Relaxed point defects in TbPS4 (I41/acd)

Each is one defect in a periodic cell, named by the atoms that it adds and removes. Nearby atoms may have rearranged, and its site needn't be the most stable one. Unless it was free, the lattice is the bulk crystal's, which may come from another functional.

S in place of one Tb atom (P8S33Tb7, charge -2, atomic moments summing to 0.7 μB), loosely relaxed in r2SCAN:
48
Lattice="-10.75 0 0 0 -10.75 0 -5.375 -5.375 9.5531" pbc="T T T"
P -8.038 -8.483 0.009
P -2.648 -7.648 0.026
S -0.893 -6.631 0.041
P -8.096 -3.072 0.046
P -2.667 -2.236 0.027
S -0.881 -1.221 0.023
S -9.765 -9.561 0.087
S -6.385 -4.12 0.134
S -4.229 -1.031 0.435
S -2.615 -3.526 1.62
S -8.006 -7.363 1.703
S -2.692 -8.699 1.769
S -8.147 -1.997 1.774
Tb -5.35 -2.681 2.316
Tb -10.695 -8.223 2.406
Tb -5.374 -8.087 2.411
Tb -10.779 -2.681 2.359
S -10.15 -5.338 2.998
S -11.563 -10.858 3.116
S -6.151 -10.683 3.127
S -4.651 -5.434 3.082
S -9.26 -9.177 4.55
S -3.94 -12.47 4.73
S -6.827 -3.658 4.701
S -9.235 -12.565 4.785
P -10.365 -10.865 4.786
P -5.015 -10.743 4.806
S -6.864 -7.119 4.795
S -12.239 -7.019 4.777
P -5.791 -5.401 4.761
P -11.049 -5.184 4.805
S -12.227 -3.545 4.82
S -3.954 -9.015 4.886
S -11.58 -7.958 6.369
S -9.89 -5.261 6.392
S -11.454 -10.999 6.455
S -6.107 -10.812 6.517
S -4.685 -5.355 6.467
Tb -10.688 -13.473 7.124
Tb -5.365 -13.452 7.158
Tb -5.454 -8.061 7.287
S -8.149 -8.548 7.821
S -7.976 -14.184 7.914
S -13.488 -12.762 7.863
S -13.667 -7.177 8.037
S -11.688 -14.918 9.513
S -9.754 -11.972 9.479
S -15.176 -9.582 9.516

Tb in place of one S atom (P8S31Tb9, charge +1), relaxed in r2SCAN:
48
Lattice="-10.75 0 0 0 -10.75 0 -5.375 -5.375 9.5531" pbc="T T T"
S -5.637 -9.434 0.01
P -7.839 -9.07 0.024
P -8.112 -2.938 0.02
P -2.565 -2.529 0
Tb -2.459 -9.813 0.083
S -6.365 -3.974 0.075
S -4.191 -1.267 0.122
S -7.958 -7.719 1.648
S -2.513 -3.598 1.697
S -8.156 -1.817 1.713
S -2.578 -7.811 1.758
Tb -5.375 -7.923 2.363
Tb -5.462 -2.633 2.446
Tb -10.545 -8.046 2.528
Tb -10.699 -2.711 2.457
S -11.47 -10.739 2.994
S -6.033 -10.657 3.107
S -9.897 -5.342 3.086
S -4.747 -5.294 3.082
S -3.772 -12.453 4.6
P -4.834 -10.716 4.733
S -9.35 -12.416 4.833
P -10.449 -10.714 4.785
S -9.263 -9.064 4.806
S -3.802 -8.959 4.755
S -12.09 -7.075 4.814
S -6.856 -7.087 4.845
P -10.999 -5.36 4.811
P -5.839 -5.332 4.78
S -12.128 -3.68 4.811
S -6.895 -3.582 4.753
S -11.638 -10.644 6.418
S -4.655 -5.343 6.432
S -5.886 -10.773 6.475
S -9.9 -5.386 6.527
Tb -5.194 -13.437 6.993
Tb -5.249 -8.075 7.052
Tb -10.778 -13.338 7.194
Tb -10.759 -8.044 7.16
S -7.971 -13.373 7.777
S -8.066 -8.865 7.795
S -13.368 -13.123 7.923
S -13.415 -7.202 7.871
S -16.057 -14.271 9.54
P -8.071 -11.972 9.472
S -10.1 -11.661 9.467
S -15.161 -9.473 9.501
S -6.267 -6.69 9.469

Tb in place of one S atom (P8S31Tb9, charge +3), relaxed in r2SCAN:
48
Lattice="-10.75 0 0 0 -10.75 0 -5.375 -5.375 9.5531" pbc="T T T"
S -9.778 -4.284 0.021
P -8.096 -3.154 0.026
P -2.787 -7.71 0.093
S -1.015 -6.687 0.1
S -4.535 -6.648 0.076
S -6.363 -4.192 0.068
S -8.122 -1.857 1.557
S -8.17 -7.729 1.652
S -2.634 -3.368 1.738
S -2.849 -8.799 1.805
Tb -10.741 -2.61 2.261
Tb -5.386 -2.653 2.385
Tb -10.968 -8.006 2.49
Tb -5.353 -7.839 2.733
S -6.097 -10.598 2.942
S -11.419 -10.725 2.984
S -10.011 -5.293 3.078
S -4.543 -5.258 3.288
S -3.948 -12.451 4.661
P -5.062 -10.765 4.663
P -10.343 -10.686 4.712
S -9.352 -8.894 4.734
S -12.409 -6.923 4.712
P -11.136 -5.317 4.724
S -9.281 -12.426 4.763
S -6.854 -3.569 4.793
S -3.962 -9.081 4.933
S -12.225 -3.565 4.872
P -5.497 -5.101 5.124
S -6.623 -6.859 5.205
S -6.36 -10.844 6.257
S -11.521 -10.695 6.378
S -10.221 -5.45 6.528
Tb -13.427 -5.016 6.899
Tb -5.606 -13.312 7.068
Tb -10.626 -13.222 7.155
Tb -5.544 -8.453 7.23
Tb -10.684 -8.161 7.19
S -13.622 -12.775 7.692
S -13.481 -7.623 7.681
S -8.126 -14.194 7.938
S -8.187 -9.015 7.957
S -15.199 -15.143 9.07
S -11.881 -15.067 9.055
S -6.347 -6.698 9.349
P -13.563 -13.946 9.382
P -8.094 -7.737 9.54
S -9.796 -6.634 9.551

Tb in place of one S atom (P8S31Tb9, charge +5), loosely relaxed in r2SCAN:
48
Lattice="-10.75 0 0 0 -10.75 0 -5.375 -5.375 9.5531" pbc="T T T"
S -4.4 -6.588 0.034
S -9.741 -4.314 0.028
P -8.057 -3.174 0.02
P -2.682 -2.338 0.039
S -4.374 -1.21 0.004
P -2.694 -7.71 0.051
S -6.314 -4.196 0.115
S -0.927 -6.675 0.163
S -8.102 -1.845 1.521
S -2.8 -8.878 1.708
S -8.223 -7.731 1.728
S -2.622 -3.321 1.811
Tb -10.711 -2.573 2.283
Tb -5.348 -2.521 2.289
Tb -5.383 -8.113 2.401
Tb -11.009 -7.991 2.585
S -11.451 -10.715 2.998
S -6.21 -10.679 3.002
S -10.006 -5.249 3.108
S -4.699 -5.4 3.169
P -6.209 -5.366 4.408
S -9.268 -12.393 4.745
P -10.378 -10.683 4.719
P -5.135 -10.742 4.716
S -12.49 -6.818 4.697
P -11.154 -5.268 4.735
S -4.045 -12.452 4.752
S -9.399 -8.887 4.774
S -6.972 -3.613 4.778
S -4.088 -9.01 4.87
S -6.983 -7.057 4.967
S -12.234 -3.52 4.965
S -6.43 -10.802 6.306
S -11.553 -10.707 6.382
S -10.235 -5.467 6.563
Tb -10.515 -13.15 7.148
Tb -13.043 -5.042 7.129
Tb -5.462 -13.139 7.234
Tb -10.638 -8.221 7.233
Tb -5.493 -8.488 7.341
S -13.443 -7.68 7.66
S -13.476 -12.711 7.801
S -7.99 -14.144 7.865
S -8.137 -9.002 8.02
S -15.063 -15.183 8.996
S -11.701 -14.926 9.312
S -6.307 -6.682 9.376
P -13.503 -13.91 9.453

Tb in place of one S atom (P8S31Tb9, charge -1), relaxed in r2SCAN:
48
Lattice="-10.75 0 0 0 -10.75 0 -5.375 -5.375 9.5531" pbc="T T T"
S -4.628 -6.442 0.004
P -8.006 -3.149 0.016
S -10.703 -1.264 0.047
P -2.628 -7.045 0.064
S -6.314 -4.257 0.099
S -4.812 -1.334 0.085
P -2.823 -1.905 0.198
S -2.729 -8.643 1.547
S -8.048 -7.692 1.682
S -2.588 -3.295 1.683
S -7.997 -2.043 1.729
Tb -5.409 -7.969 2.286
Tb -10.642 -2.652 2.357
Tb -5.332 -2.736 2.407
Tb -10.659 -8.049 2.579
S -11.474 -10.723 3.092
S -6.062 -10.636 3.06
S -10.008 -5.331 3.055
S -4.504 -5.367 3.286
S -6.871 -3.614 4.644
S -3.819 -12.306 4.651
P -4.951 -10.599 4.738
S -6.85 -7.102 4.747
S -9.312 -12.455 4.813
P -10.369 -10.736 4.807
S -9.239 -9.044 4.817
S -3.875 -8.895 4.815
S -12.158 -7.049 4.794
P -5.845 -5.37 4.803
P -11.082 -5.315 4.795
S -12.178 -3.622 4.815
S -6.11 -10.66 6.433
S -11.499 -10.676 6.489
S -9.958 -5.364 6.492
S -5.021 -5.281 6.705
Tb -5.239 -13.234 6.881
Tb -10.824 -13.371 7.249
Tb -10.695 -8.078 7.216
Tb -5.207 -8.08 7.311
S -8.001 -13.421 7.705
S -13.444 -12.991 7.845
S -7.951 -8.117 7.857
S -13.277 -7.363 7.88
Tb -7.133 -15.617 9.059
S -11.348 -14.798 9.501
P -13.422 -14.315 9.519
S -16.09 -13.705 9.495
S -15.033 -9.714 9.453

Tb in place of one S atom (P8S31Tb9, charge +2, atomic moments summing to 0.7 μB), loosely relaxed in r2SCAN:
48
Lattice="-10.75 0 0 0 -10.75 0 -5.375 -5.375 9.5531" pbc="T T T"
S -5.677 -9.271 0.006
P -7.809 -8.957 0.014
P -8.06 -2.975 0.004
P -2.586 -2.511 0.001
Tb -2.349 -9.832 0.089
S -6.279 -3.961 0.053
S -4.175 -1.207 0.14
S -7.951 -7.702 1.678
S -2.547 -3.582 1.694
S -8.122 -1.863 1.702
S -2.604 -7.834 1.763
Tb -10.688 -2.727 2.424
Tb -10.55 -8.031 2.542
Tb -5.378 -7.938 2.527
Tb -5.443 -2.637 2.461
S -11.466 -10.738 2.964
S -6.06 -10.66 3.119
S -9.881 -5.342 3.09
S -4.727 -5.297 3.123
S -3.774 -12.442 4.614
P -10.438 -10.709 4.748
P -4.854 -10.719 4.743
S -9.329 -12.41 4.777
S -9.258 -9.057 4.792
S -3.795 -8.975 4.778
S -12.105 -7.075 4.793
P -11.013 -5.362 4.792
P -5.833 -5.322 4.816
S -12.157 -3.688 4.763
S -6.892 -3.577 4.775
S -6.865 -7.075 4.885
S -11.62 -10.664 6.391
S -5.932 -10.767 6.469
S -9.931 -5.365 6.522
S -4.661 -5.335 6.473
Tb -5.204 -13.413 6.976
Tb -10.789 -13.35 7.031
Tb -5.233 -8.094 7.074
Tb -10.763 -8.037 7.134
S -8 -13.364 7.793
S -8.106 -8.861 7.807
S -13.358 -13.077 7.899
S -13.397 -7.214 7.869
S -15.993 -14.247 9.535
P -8.185 -12.013 9.498
S -10.246 -11.881 9.511
S -15.096 -9.525 9.482
S -6.235 -6.741 9.468

Tb in place of one S atom (P8S31Tb9, charge +4, atomic moments summing to 0.6 μB), relaxed in r2SCAN:
48
Lattice="-10.75 0 0 0 -10.75 0 -5.375 -5.375 9.5531" pbc="T T T"
S -9.789 -4.273 0.009
P -8.091 -3.164 0.014
P -2.713 -2.357 0.023
S -4.421 -1.256 0.007
P -2.744 -7.713 0.085
S -0.965 -6.697 0.13
S -4.466 -6.609 0.067
S -6.361 -4.211 0.097
S -8.114 -1.843 1.528
S -8.221 -7.773 1.686
S -2.837 -8.837 1.771
S -2.632 -3.334 1.793
Tb -10.721 -2.593 2.265
Tb -5.386 -2.6 2.346
Tb -10.992 -7.984 2.549
Tb -5.386 -7.974 2.566
S -11.396 -10.712 2.969
S -6.154 -10.644 2.974
S -9.965 -5.267 3.102
S -4.632 -5.338 3.23
S -3.997 -12.45 4.707
P -10.342 -10.677 4.707
P -5.092 -10.75 4.69
S -12.447 -6.851 4.686
P -11.126 -5.286 4.719
S -9.259 -12.404 4.757
S -9.365 -8.88 4.763
S -6.913 -3.576 4.822
S -4.017 -9.039 4.892
P -5.814 -5.269 4.864
S -12.208 -3.532 4.907
S -6.849 -6.995 5.079
S -6.387 -10.806 6.286
S -11.544 -10.697 6.355
S -10.251 -5.46 6.558
Tb -13.164 -5.041 7.014
Tb -5.549 -13.227 7.135
Tb -10.565 -13.162 7.155
Tb -5.549 -8.418 7.248
Tb -10.657 -8.206 7.22
S -13.547 -12.73 7.743
S -13.456 -7.663 7.656
S -8.066 -14.167 7.912
S -8.165 -9.032 8.012
S -15.114 -15.192 8.966
S -11.775 -14.981 9.185
P -13.536 -13.935 9.396
S -6.355 -6.676 9.36

P in place of one S atom (P9S31Tb8, charge -1), relaxed in r2SCAN:
48
Lattice="-10.75 0 0 0 -10.75 0 -5.375 -5.375 9.5531" pbc="T T T"
P -9.869 -9.599 0.041
P -8.113 -8.524 0.006
P -8.061 -3.08 0.005
S -0.989 -6.53 0.071
S -6.33 -4.146 0.069
S -4.429 -1.226 0.055
S -2.727 -8.769 1.672
S -7.976 -7.37 1.705
S -2.648 -3.43 1.677
S -8.095 -1.987 1.71
Tb -10.686 -8.102 2.288
Tb -5.377 -8.086 2.345
Tb -10.766 -2.658 2.394
Tb -5.363 -2.686 2.403
S -11.51 -10.794 3.107
S -6.098 -10.714 3.107
S -4.662 -5.428 3.069
S -10.069 -5.309 3.051
S -3.887 -12.482 4.706
S -9.288 -9.026 4.71
S -12.205 -7.106 4.72
S -6.833 -3.652 4.693
S -9.297 -12.483 4.842
P -4.952 -10.754 4.786
P -10.361 -10.749 4.778
S -3.899 -9.013 4.83
S -6.838 -7.125 4.822
P -11.151 -5.374 4.764
P -5.779 -5.39 4.762
S -12.225 -3.647 4.837
S -10.007 -5.412 6.446
S -6.02 -10.799 6.507
S -11.451 -10.697 6.487
S -4.68 -5.349 6.473
Tb -10.765 -8.037 7.143
Tb -10.785 -13.448 7.199
Tb -5.37 -8.05 7.162
Tb -5.299 -13.478 7.257
S -8.023 -14.099 7.843
S -8.12 -8.757 7.826
S -13.431 -12.688 7.894
S -13.394 -7.343 7.857
S -11.658 -14.894 9.493
P -8.068 -13.002 9.545
S -9.804 -11.941 9.48
S -15.174 -9.509 9.503
P -8.078 -7.674 9.543
S -6.35 -6.594 9.493

P in place of one Tb atom (P9S32Tb7, charge +2), loosely relaxed in r2SCAN:
48
Lattice="-10.75 0 0 0 -10.75 0 -5.375 -5.375 9.5531" pbc="T T T"
S -0.547 -7.171 0.011
P -8.135 -3.101 0.025
P -2.658 -2.195 0.027
S -10.169 -8.952 0.064
S -6.358 -4.112 0.124
S -0.886 -1.205 0.069
S -4.397 -1.116 0.117
S -7.796 -6.968 1.541
S -2.697 -3.432 1.637
S -2.786 -9.042 1.733
S -8.227 -1.992 1.715
Tb -10.811 -2.898 2.323
Tb -5.376 -8.075 2.351
Tb -5.42 -2.656 2.375
S -10.125 -5.456 3.01
S -4.654 -5.427 3.024
S -6.215 -10.672 3.075
P -11.058 -8.418 3.311
S -11.796 -10.435 3.518
S -3.935 -12.428 4.623
S -9.338 -8.975 4.643
S -6.879 -3.69 4.629
S -9.443 -12.521 4.748
P -11.142 -5.412 4.714
P -5.777 -5.415 4.707
P -5.072 -10.729 4.752
S -12.228 -7.267 4.805
S -6.854 -7.125 4.783
S -12.291 -3.763 4.837
S -3.987 -9.019 4.855
P -10.36 -10.755 4.992
S -6.186 -10.816 6.449
S -10.02 -5.46 6.406
S -4.623 -5.373 6.393
S -11.087 -10.687 6.843
Tb -5.383 -13.477 6.892
Tb -10.744 -13.576 7.198
Tb -5.406 -8.031 7.156
Tb -10.783 -7.957 7.41
S -13.533 -12.582 7.671
S -7.962 -14.444 7.805
S -8.1 -8.622 7.843
S -13.467 -7.306 7.915
S -12.034 -14.895 9.445
S -9.477 -12.101 9.449
P -13.44 -13.441 9.49
P -7.977 -13.447 9.549
S -15.205 -9.592 9.454

P in place of one Tb atom (P9S32Tb7, charge +1, atomic moments summing to 0.7 μB), loosely relaxed in r2SCAN:
48
Lattice="-10.75 0 0 0 -10.75 0 -5.375 -5.375 9.5531" pbc="T T T"
P -8.106 -3.104 0.024
P -2.661 -2.235 0.017
S -9.876 -9.269 0.065
S -6.34 -4.121 0.118
S -0.894 -1.232 0.051
S -4.385 -1.147 0.112
S -7.828 -7.14 1.583
S -2.689 -3.454 1.642
S -2.76 -8.856 1.73
S -8.208 -2.008 1.721
Tb -5.387 -8.08 2.342
Tb -10.797 -2.918 2.316
Tb -5.406 -2.674 2.405
S -10.085 -5.463 3.003
S -6.174 -10.702 3.086
S -4.673 -5.413 3.055
P -11.137 -8.394 3.191
S -11.828 -10.419 3.426
S -9.388 -8.947 4.609
S -9.466 -12.474 4.717
S -3.915 -12.456 4.67
P -11.122 -5.416 4.697
P -5.787 -5.395 4.745
S -6.863 -3.659 4.69
P -5.032 -10.75 4.764
S -12.246 -7.241 4.759
S -6.859 -7.112 4.811
S -12.265 -3.762 4.801
P -10.411 -10.716 4.93
S -3.969 -9.021 4.86
S -10.016 -5.468 6.4
S -4.634 -5.368 6.43
S -6.14 -10.82 6.46
S -11.196 -10.669 6.761
Tb -5.37 -13.472 7.072
Tb -10.754 -13.552 7.215
Tb -5.395 -8.042 7.152
Tb -10.776 -7.972 7.365
S -13.475 -12.686 7.739
S -8.102 -8.664 7.835
S -8.018 -14.341 7.853
S -13.448 -7.306 7.913
S -11.841 -14.945 9.456
P -13.429 -13.661 9.526
P -7.994 -13.207 9.531
S -6.224 -12.188 9.501
S -9.68 -12.064 9.455
S -15.172 -9.602 9.452
